Relaxed structures from a DFT study of the reaction Si2H6(g) → SiH3* + SiH3* (dissociative adsorption; the two halves go to facing atoms of two dimer rows) at whichever two nearby dimer atoms give the lowest path (bare Si and bare Si) on clean Si(001)-2×1, strained by −1.5% in its plane

They can include metastable forms and reference structures, such as a clean host or a free molecule. Learned potentials proposed many of the starting structures, and made any amorphous part.

A slab (H38Si114), relaxed in r2SCAN+rVV10 with the first 64 atoms held:
152
Lattice="15.1441 0 0 0 15.1441 0 0 0 27.5" pbc="T T F"
H 1.893 0.771 6
H 5.679 0.771 6
H 9.465 0.771 6
H 13.251 0.771 6
H 1.893 3.015 6
H 5.679 3.015 6
H 9.465 3.015 6
H 13.251 3.015 6
H 1.893 4.557 6
H 5.679 4.557 6
H 9.465 4.557 6
H 13.251 4.557 6
H 1.893 6.801 6
H 5.679 6.801 6
H 9.465 6.801 6
H 13.251 6.801 6
H 1.893 8.343 6
H 5.679 8.343 6
H 9.465 8.343 6
H 13.251 8.343 6
H 1.893 10.587 6
H 5.679 10.587 6
H 9.465 10.587 6
H 13.251 10.587 6
H 1.893 12.129 6
H 5.679 12.129 6
H 9.465 12.129 6
H 13.251 12.129 6
H 1.893 14.373 6
H 5.679 14.373 6
H 9.465 14.373 6
H 13.251 14.373 6
Si 1.893 1.893 6.98
Si 5.679 1.893 6.98
Si 9.465 1.893 6.98
Si 13.251 1.893 6.98
Si 1.893 5.679 6.98
Si 5.679 5.679 6.98
Si 9.465 5.679 6.98
Si 13.251 5.679 6.98
Si 1.893 9.465 6.98
Si 5.679 9.465 6.98
Si 9.465 9.465 6.98
Si 13.251 9.465 6.98
Si 1.893 13.251 6.98
Si 5.679 13.251 6.98
Si 9.465 13.251 6.98
Si 13.251 13.251 6.98
Si 0 1.893 8.354
Si 3.786 1.893 8.354
Si 7.572 1.893 8.354
Si 11.358 1.893 8.354
Si 0 5.679 8.354
Si 3.786 5.679 8.354
Si 7.572 5.679 8.354
Si 11.358 5.679 8.354
Si 0 9.465 8.354
Si 3.786 9.465 8.354
Si 7.572 9.465 8.354
Si 11.358 9.465 8.354
Si 0 13.251 8.354
Si 3.786 13.251 8.354
Si 7.572 13.251 8.354
Si 11.358 13.251 8.354
Si 3.85 0 9.725
Si 7.558 0 9.728
Si 11.422 0 9.727
Si 15.126 0 9.729
Si 3.807 3.786 9.726
Si 7.513 3.786 9.729
Si 11.375 3.784 9.725
Si 15.085 3.785 9.724
Si 3.848 7.572 9.726
Si 7.542 7.572 9.719
Si 11.418 7.572 9.72
Si 15.128 7.572 9.726
Si 3.807 11.358 9.726
Si 7.513 11.358 9.729
Si 11.374 11.359 9.726
Si 15.084 11.36 9.724
Si 1.921 0 11.003
Si 9.497 -0.001 11.008
Si 1.869 3.786 11.002
Si 9.443 3.785 11.01
Si 1.92 7.572 11.005
Si 9.483 7.574 10.981
Si 1.867 11.358 11.001
Si 9.442 11.356 11.013
Si 5.708 0 11.194
Si 13.278 0 11.2
Si 5.652 3.789 11.197
Si 13.225 3.779 11.187
Si 5.701 7.572 11.197
Si 13.276 7.573 11.186
Si 5.652 11.355 11.197
Si 13.224 11.366 11.187
Si 1.894 1.894 12.348
Si 9.429 5.691 12.323
Si 1.891 9.467 12.349
Si 9.424 9.453 12.332
Si 1.892 13.25 12.348
Si 9.465 1.891 12.358
Si 1.894 5.678 12.351
Si 9.464 13.251 12.358
Si 5.677 1.893 12.613
Si 13.247 1.894 12.62
Si 5.686 5.679 12.62
Si 13.264 5.675 12.596
Si 5.685 9.466 12.619
Si 13.261 9.47 12.597
Si 5.676 13.252 12.613
Si 13.246 13.251 12.622
Si 11.25 5.72 13.826
Si 11.249 9.426 13.83
Si 3.689 1.785 13.893
Si 11.26 1.774 13.908
Si 0.097 2.006 13.891
Si 7.663 1.998 13.895
Si 0.097 5.562 13.892
Si 7.69 5.623 13.873
Si 3.693 5.793 13.893
Si 3.69 9.356 13.889
Si 7.683 9.518 13.885
Si 0.095 9.581 13.891
Si 0.097 13.137 13.892
Si 7.662 13.143 13.898
Si 3.688 13.364 13.893
Si 11.258 13.372 13.909
Si 0.99 -0.001 14.63
Si 2.796 3.791 14.634
Si 10.316 3.757 14.633
Si 0.981 7.573 14.63
Si 2.796 11.358 14.633
Si 10.316 11.39 14.637
Si 8.558 15.142 14.644
Si 8.188 7.567 15.098
Si 10.591 7.572 15.116
Si 3.204 0.002 15.39
Si 10.774 0.001 15.407
Si 0.579 3.784 15.394
Si 8.111 3.809 15.356
Si 3.196 7.576 15.386
Si 8.11 11.336 15.361
Si 0.579 11.359 15.394
H 13.145 7.581 16.929
Si 11.678 7.569 17.183
H 6.213 6.46 17.307
Si 7.278 7.494 17.263
H 6.694 8.814 17.614
H 11.333 6.351 17.958
H 11.313 8.779 17.964
H 8.323 7.151 18.263

A slab (H38Si114), relaxed in r2SCAN+rVV10 with the first 64 atoms held:
152
Lattice="15.1441 0 0 0 15.1441 0 0 0 27.5" pbc="T T F"
H 1.893 0.771 6
H 5.679 0.771 6
H 9.465 0.771 6
H 13.251 0.771 6
H 1.893 3.015 6
H 5.679 3.015 6
H 9.465 3.015 6
H 13.251 3.015 6
H 1.893 4.557 6
H 5.679 4.557 6
H 9.465 4.557 6
H 13.251 4.557 6
H 1.893 6.801 6
H 5.679 6.801 6
H 9.465 6.801 6
H 13.251 6.801 6
H 1.893 8.343 6
H 5.679 8.343 6
H 9.465 8.343 6
H 13.251 8.343 6
H 1.893 10.587 6
H 5.679 10.587 6
H 9.465 10.587 6
H 13.251 10.587 6
H 1.893 12.129 6
H 5.679 12.129 6
H 9.465 12.129 6
H 13.251 12.129 6
H 1.893 14.373 6
H 5.679 14.373 6
H 9.465 14.373 6
H 13.251 14.373 6
Si 1.893 1.893 6.98
Si 5.679 1.893 6.98
Si 9.465 1.893 6.98
Si 13.251 1.893 6.98
Si 1.893 5.679 6.98
Si 5.679 5.679 6.98
Si 9.465 5.679 6.98
Si 13.251 5.679 6.98
Si 1.893 9.465 6.98
Si 5.679 9.465 6.98
Si 9.465 9.465 6.98
Si 13.251 9.465 6.98
Si 1.893 13.251 6.98
Si 5.679 13.251 6.98
Si 9.465 13.251 6.98
Si 13.251 13.251 6.98
Si 0 1.893 8.354
Si 3.786 1.893 8.354
Si 7.572 1.893 8.354
Si 11.358 1.893 8.354
Si 0 5.679 8.354
Si 3.786 5.679 8.354
Si 7.572 5.679 8.354
Si 11.358 5.679 8.354
Si 0 9.465 8.354
Si 3.786 9.465 8.354
Si 7.572 9.465 8.354
Si 11.358 9.465 8.354
Si 0 13.251 8.354
Si 3.786 13.251 8.354
Si 7.572 13.251 8.354
Si 11.358 13.251 8.354
Si 3.84 0.003 9.717
Si 7.549 -0.001 9.722
Si 11.416 0 9.725
Si 15.126 0.002 9.72
Si 3.806 3.786 9.729
Si 7.512 3.786 9.73
Si 11.371 3.783 9.728
Si 15.079 3.785 9.726
Si 3.851 7.57 9.722
Si 7.564 7.579 9.739
Si 11.418 7.576 9.731
Si 15.132 7.57 9.725
Si 3.804 11.357 9.722
Si 7.515 11.356 9.726
Si 11.381 11.357 9.722
Si 15.083 11.356 9.724
Si 1.916 0.002 11
Si 9.485 0.011 11.002
Si 1.864 3.788 11.002
Si 9.438 3.795 11.014
Si 1.925 7.568 11.002
Si 9.504 7.585 11.034
Si 9.448 11.339 11.002
Si 1.868 11.356 11
Si 5.695 0.016 11.176
Si 13.282 0.007 11.184
Si 5.652 3.796 11.2
Si 13.219 3.785 11.194
Si 5.702 7.562 11.19
Si 13.285 7.558 11.187
Si 5.652 11.349 11.187
Si 13.225 11.35 11.19
Si 1.887 1.893 12.345
Si 1.895 9.464 12.346
Si 9.473 13.242 12.316
Si 1.888 13.251 12.341
Si 9.458 1.893 12.362
Si 1.893 5.678 12.354
Si 9.45 5.682 12.357
Si 9.46 9.491 12.398
Si 5.673 1.897 12.612
Si 13.246 1.891 12.615
Si 5.697 5.681 12.631
Si 13.24 5.672 12.616
Si 13.262 9.449 12.601
Si 5.664 9.455 12.604
Si 5.639 13.263 12.573
Si 13.268 13.255 12.59
Si 7.637 13.235 13.806
Si 11.276 13.372 13.846
Si 3.682 1.784 13.885
Si 11.257 1.778 13.897
Si 0.093 2.003 13.891
Si 7.65 2.03 13.91
Si 0.088 5.559 13.89
Si 7.701 5.642 13.887
Si 3.696 5.793 13.893
Si 11.248 5.779 13.888
Si 3.687 9.346 13.894
Si 11.305 9.282 13.918
Si 7.648 9.416 13.871
Si 0.1 9.569 13.883
Si 0.098 13.137 13.887
Si 3.678 13.368 13.888
Si 0.988 -0.001 14.629
Si 8.575 0.044 14.631
Si 2.796 3.792 14.63
Si 10.351 3.783 14.625
Si 0.982 7.561 14.629
Si 10.558 11.324 14.608
Si 2.799 11.355 14.624
Si 8.284 7.546 15.135
Si 8.23 11.349 15.068
Si 3.205 0.004 15.39
Si 0.58 3.782 15.389
Si 8.14 3.827 15.359
Si 10.719 7.533 15.396
Si 3.193 7.568 15.391
Si 0.582 11.352 15.382
Si 10.789 15.126 15.383
H 6.192 6.355 17.219
Si 7.085 7.542 17.159
H 6.234 8.761 17.225
Si 7.688 11.621 17.326
H 6.21 11.644 17.472
H 8.242 12.929 17.761
H 8.262 10.537 18.159
H 7.983 7.533 18.341

A slab (H38Si114), relaxed in r2SCAN+rVV10 with the first 64 atoms held:
152
Lattice="15.1441 0 0 0 15.1441 0 0 0 27.5" pbc="T T F"
H 1.893 0.771 6
H 5.679 0.771 6
H 9.465 0.771 6
H 13.251 0.771 6
H 1.893 3.015 6
H 5.679 3.015 6
H 9.465 3.015 6
H 13.251 3.015 6
H 1.893 4.557 6
H 5.679 4.557 6
H 9.465 4.557 6
H 13.251 4.557 6
H 1.893 6.801 6
H 5.679 6.801 6
H 9.465 6.801 6
H 13.251 6.801 6
H 1.893 8.343 6
H 5.679 8.343 6
H 9.465 8.343 6
H 13.251 8.343 6
H 1.893 10.587 6
H 5.679 10.587 6
H 9.465 10.587 6
H 13.251 10.587 6
H 1.893 12.129 6
H 5.679 12.129 6
H 9.465 12.129 6
H 13.251 12.129 6
H 1.893 14.373 6
H 5.679 14.373 6
H 9.465 14.373 6
H 13.251 14.373 6
Si 1.893 1.893 6.98
Si 5.679 1.893 6.98
Si 9.465 1.893 6.98
Si 13.251 1.893 6.98
Si 1.893 5.679 6.98
Si 5.679 5.679 6.98
Si 9.465 5.679 6.98
Si 13.251 5.679 6.98
Si 1.893 9.465 6.98
Si 5.679 9.465 6.98
Si 9.465 9.465 6.98
Si 13.251 9.465 6.98
Si 1.893 13.251 6.98
Si 5.679 13.251 6.98
Si 9.465 13.251 6.98
Si 13.251 13.251 6.98
Si 0 1.893 8.354
Si 3.786 1.893 8.354
Si 7.572 1.893 8.354
Si 11.358 1.893 8.354
Si 0 5.679 8.354
Si 3.786 5.679 8.354
Si 7.572 5.679 8.354
Si 11.358 5.679 8.354
Si 0 9.465 8.354
Si 3.786 9.465 8.354
Si 7.572 9.465 8.354
Si 11.358 9.465 8.354
Si 0 13.251 8.354
Si 3.786 13.251 8.354
Si 7.572 13.251 8.354
Si 11.358 13.251 8.354
Si 3.849 0 9.725
Si 7.558 0 9.728
Si 11.422 0 9.727
Si 15.125 0 9.729
Si 3.808 3.786 9.726
Si 7.513 3.786 9.729
Si 11.376 3.784 9.724
Si 15.086 3.784 9.723
Si 3.848 7.572 9.726
Si 7.542 7.572 9.719
Si 11.417 7.573 9.72
Si 15.128 7.572 9.725
Si 3.807 11.358 9.726
Si 7.513 11.358 9.73
Si 11.373 11.359 9.727
Si 15.084 11.36 9.724
Si 1.921 0 11.003
Si 9.496 0 11.007
Si 1.869 3.787 11.002
Si 9.444 3.784 11.009
Si 1.92 7.572 11.005
Si 9.483 7.574 10.982
Si 1.868 11.358 11.001
Si 9.441 11.355 11.014
Si 5.708 0.001 11.194
Si 13.278 0 11.2
Si 5.653 3.79 11.198
Si 13.226 3.777 11.185
Si 5.701 7.572 11.198
Si 13.276 7.573 11.185
Si 5.652 11.354 11.198
Si 13.224 11.367 11.186
Si 1.891 1.894 12.347
Si 9.43 5.689 12.322
Si 1.891 9.467 12.349
Si 9.422 9.452 12.335
Si 1.894 13.25 12.348
Si 9.464 1.892 12.359
Si 1.894 5.678 12.351
Si 9.464 13.252 12.357
Si 5.677 1.894 12.613
Si 13.247 1.894 12.62
Si 5.686 5.679 12.622
Si 13.265 5.674 12.593
Si 5.684 9.465 12.622
Si 13.261 9.471 12.595
Si 5.675 13.252 12.612
Si 13.246 13.251 12.622
Si 11.253 5.719 13.821
Si 11.25 9.429 13.829
Si 3.687 1.784 13.89
Si 11.26 1.773 13.908
Si 0.096 2.005 13.892
Si 7.663 2 13.898
Si 0.096 5.561 13.891
Si 7.693 5.622 13.874
Si 3.692 5.794 13.894
Si 3.689 9.355 13.89
Si 7.682 9.516 13.891
Si 0.094 9.583 13.89
Si 0.097 13.137 13.891
Si 7.661 13.147 13.894
Si 3.689 13.363 13.894
Si 11.257 13.373 13.909
Si 0.991 -0.001 14.629
Si 8.557 0.001 14.644
Si 2.796 3.79 14.632
Si 10.322 3.757 14.636
Si 0.976 7.572 14.627
Si 2.795 11.358 14.634
Si 10.314 11.391 14.637
Si 8.2 7.563 15.099
Si 10.601 7.571 15.111
Si 3.204 0.003 15.389
Si 10.773 0.001 15.407
Si 0.579 3.784 15.394
Si 8.116 3.81 15.36
Si 3.188 7.576 15.386
Si 8.108 11.341 15.359
Si 0.578 11.359 15.394
H 13.146 7.674 16.947
Si 11.68 7.548 17.182
H 6.058 6.753 17.284
Si 7.373 7.446 17.29
H 11.415 6.269 17.89
H 7.207 8.807 17.859
H 11.227 8.687 18.022
H 8.32 6.681 18.143

A slab (H38Si114), relaxed in r2SCAN+rVV10 with the first 64 atoms held:
152
Lattice="15.1441 0 0 0 15.1441 0 0 0 27.5" pbc="T T F"
H 1.893 0.771 6
H 5.679 0.771 6
H 9.465 0.771 6
H 13.251 0.771 6
H 1.893 3.015 6
H 5.679 3.015 6
H 9.465 3.015 6
H 13.251 3.015 6
H 1.893 4.557 6
H 5.679 4.557 6
H 9.465 4.557 6
H 13.251 4.557 6
H 1.893 6.801 6
H 5.679 6.801 6
H 9.465 6.801 6
H 13.251 6.801 6
H 1.893 8.343 6
H 5.679 8.343 6
H 9.465 8.343 6
H 13.251 8.343 6
H 1.893 10.587 6
H 5.679 10.587 6
H 9.465 10.587 6
H 13.251 10.587 6
H 1.893 12.129 6
H 5.679 12.129 6
H 9.465 12.129 6
H 13.251 12.129 6
H 1.893 14.373 6
H 5.679 14.373 6
H 9.465 14.373 6
H 13.251 14.373 6
Si 1.893 1.893 6.98
Si 5.679 1.893 6.98
Si 9.465 1.893 6.98
Si 13.251 1.893 6.98
Si 1.893 5.679 6.98
Si 5.679 5.679 6.98
Si 9.465 5.679 6.98
Si 13.251 5.679 6.98
Si 1.893 9.465 6.98
Si 5.679 9.465 6.98
Si 9.465 9.465 6.98
Si 13.251 9.465 6.98
Si 1.893 13.251 6.98
Si 5.679 13.251 6.98
Si 9.465 13.251 6.98
Si 13.251 13.251 6.98
Si 0 1.893 8.354
Si 3.786 1.893 8.354
Si 7.572 1.893 8.354
Si 11.358 1.893 8.354
Si 0 5.679 8.354
Si 3.786 5.679 8.354
Si 7.572 5.679 8.354
Si 11.358 5.679 8.354
Si 0 9.465 8.354
Si 3.786 9.465 8.354
Si 7.572 9.465 8.354
Si 11.358 9.465 8.354
Si 0 13.251 8.354
Si 3.786 13.251 8.354
Si 7.572 13.251 8.354
Si 11.358 13.251 8.354
Si 3.839 0.003 9.717
Si 7.549 0 9.721
Si 11.417 0 9.725
Si 15.126 0.002 9.721
Si 3.806 3.786 9.729
Si 7.512 3.786 9.73
Si 11.371 3.783 9.729
Si 15.079 3.785 9.727
Si 3.85 7.57 9.722
Si 7.565 7.579 9.739
Si 11.418 7.576 9.731
Si 15.132 7.57 9.724
Si 3.804 11.357 9.722
Si 7.514 11.356 9.725
Si 11.381 11.357 9.721
Si 15.083 11.356 9.723
Si 1.916 0.002 11
Si 9.485 0.012 11.001
Si 1.865 3.788 11.003
Si 9.438 3.795 11.015
Si 1.925 7.568 11.002
Si 9.505 7.586 11.035
Si 9.447 11.341 11
Si 1.868 11.356 11
Si 5.694 0.015 11.176
Si 13.282 0.007 11.185
Si 5.652 3.796 11.199
Si 13.219 3.784 11.194
Si 5.702 7.562 11.19
Si 13.286 7.558 11.187
Si 5.651 11.349 11.187
Si 13.225 11.35 11.19
Si 1.89 1.893 12.347
Si 1.894 9.464 12.345
Si 9.473 13.243 12.314
Si 1.888 13.251 12.341
Si 9.459 1.893 12.361
Si 1.893 5.678 12.355
Si 9.448 5.683 12.358
Si 9.46 9.494 12.398
Si 5.672 1.896 12.61
Si 13.246 1.891 12.616
Si 5.695 5.682 12.631
Si 13.239 5.672 12.617
Si 13.263 9.448 12.6
Si 5.663 9.454 12.604
Si 5.638 13.262 12.573
Si 13.269 13.254 12.589
Si 7.638 13.233 13.804
Si 11.275 13.368 13.844
Si 3.685 1.785 13.889
Si 11.257 1.777 13.899
Si 0.094 2.004 13.891
Si 7.65 2.027 13.906
Si 0.088 5.559 13.89
Si 7.698 5.643 13.887
Si 3.695 5.795 13.894
Si 11.246 5.778 13.89
Si 3.685 9.345 13.893
Si 11.306 9.278 13.917
Si 7.648 9.415 13.871
Si 0.1 9.57 13.883
Si 0.098 13.137 13.887
Si 3.677 13.369 13.888
Si 0.988 0 14.629
Si 8.575 0.042 14.63
Si 2.797 3.793 14.633
Si 10.347 3.781 14.626
Si 0.982 7.562 14.63
Si 10.557 11.319 14.607
Si 2.797 11.355 14.624
Si 8.284 7.546 15.135
Si 8.229 11.348 15.067
Si 3.204 0.004 15.391
Si 0.581 3.783 15.39
Si 8.134 3.824 15.355
Si 10.72 7.53 15.395
Si 3.193 7.569 15.393
Si 0.581 11.353 15.383
Si 10.788 15.122 15.381
Si 7.092 7.546 17.164
H 6.2 8.738 17.208
H 6.243 6.33 17.258
Si 7.679 11.627 17.323
H 6.201 11.667 17.464
H 8.247 12.928 17.762
H 8.236 10.537 18.16
H 7.996 7.596 18.342
